Relaxed structures from a DFT study of the aqueous cleavage of the Si-N bond of SiH-NH at a corner of the cage Si4(NH)6, whose other corners bear H (a cluster model of silicon nitride) by HF; 3 further explicit waters

They can include metastable forms and fragments. Learned potentials proposed many of the starting structures.

The reactants' complex (1 F, 17 H, 6 N, 3 O and 4 Si atoms, singlet), relaxed in B3LYP-D4 in a continuum of water:
31
pbc="F F F"
N 0.974 -1.679 2.253
Si 2.415 -1.634 1.282
N 2.001 -2.346 -0.261
Si 0.632 -1.693 -1.068
N -0.735 -1.64 -0.014
Si -0.438 -0.925 1.577
N 0.006 0.716 1.227
Si 1.416 0.962 0.285
N 2.715 0.052 0.943
N 1.051 0.088 -1.298
F -0.81 1.385 -2.548
O -1.138 3.499 -0.977
O -2.798 1.948 0.744
O -2.727 0.125 -1.28
H 0.787 -2.575 2.711
H 3.567 -2.294 1.913
H 2.79 -2.605 -0.859
H 0.375 -2.283 -2.387
H -1.248 -2.529 0.008
H -1.628 -1.062 2.427
H -0.791 1.339 1.06
H 1.725 2.363 -0.012
H 0.266 0.616 -1.828
H 1.874 0.143 -1.915
H 3.269 0.554 1.642
H -1.731 3.103 -0.306
H -0.988 2.753 -1.609
H -3.69 2.265 0.95
H -2.91 1.27 0.028
H -2.076 0.631 -1.837
H -2.157 -0.549 -0.849

The products' complex (1 F, 17 H, 6 N, 3 O and 4 Si atoms, singlet), relaxed in B3LYP-D4 in a continuum of water:
31
pbc="F F F"
N -1.329 0.599 -1.063
Si -1.528 0.667 0.675
N -2.225 -0.848 1.126
Si -1.867 -2.415 0.494
N -0.764 -2.138 -0.83
Si -0.287 -0.678 -1.574
N 1.281 -0.133 -0.91
Si 1.576 0.16 1.146
N 0.045 0.953 1.32
N -1.268 -3.452 1.717
F 2.003 0.355 2.794
O -0.208 3.116 -1.831
O 2.907 1.05 0.618
O 2.469 3.317 -1.029
H -2.223 0.615 -1.563
H -2.423 1.76 1.1
H -2.736 -0.862 2.011
H -3.076 -3.118 -0.002
H -0.333 -2.993 -1.188
H -0.178 -0.791 -3.04
H 2.029 -0.796 -1.146
H 1.693 -1.31 1.21
H -0.298 3.176 -2.794
H -0.603 2.239 -1.594
H -0.399 -3.246 2.207
H 1.53 3.218 -1.303
H 2.64 2.55 -0.443
H -0.02 1.36 2.256
H -1.427 -4.456 1.656
H 1.552 0.744 -1.371
H 3.466 1.358 1.348

An intermediate (1 F, 17 H, 6 N, 3 O and 4 Si atoms, singlet), relaxed in B3LYP-D4 in a continuum of water:
31
pbc="F F F"
N 1.875 -0.476 0.039
Si 0.96 -1.542 -1.014
N 0.41 -2.813 0.038
Si -0.483 -2.294 1.417
N 0.444 -1.147 2.307
Si 1.012 0.215 1.394
N -0.356 1.088 0.756
Si -1.294 0.438 -0.581
N -0.384 -0.63 -1.61
N -1.797 -1.309 0.713
F -1.177 1.829 -1.577
O 2.952 1.675 -1.568
O 0.859 2.346 -3.335
O -2.199 1.235 2.967
H 2.751 -0.914 0.344
H 1.775 -2.063 -2.125
H 0.083 -3.674 -0.405
H -0.98 -3.407 2.244
H 0.144 -0.975 3.269
H 1.857 1.111 2.202
H -0.135 2.073 0.584
H -2.764 0.505 -0.592
H -0.235 -0.24 -2.543
H -2.404 -0.886 1.423
H -2.411 -1.849 0.096
H 2.24 1.927 -2.195
H 2.56 0.951 -1.026
H 0.843 3.283 -3.583
H 0.089 2.228 -2.741
H -2.669 2.079 2.894
H -1.566 1.236 2.208
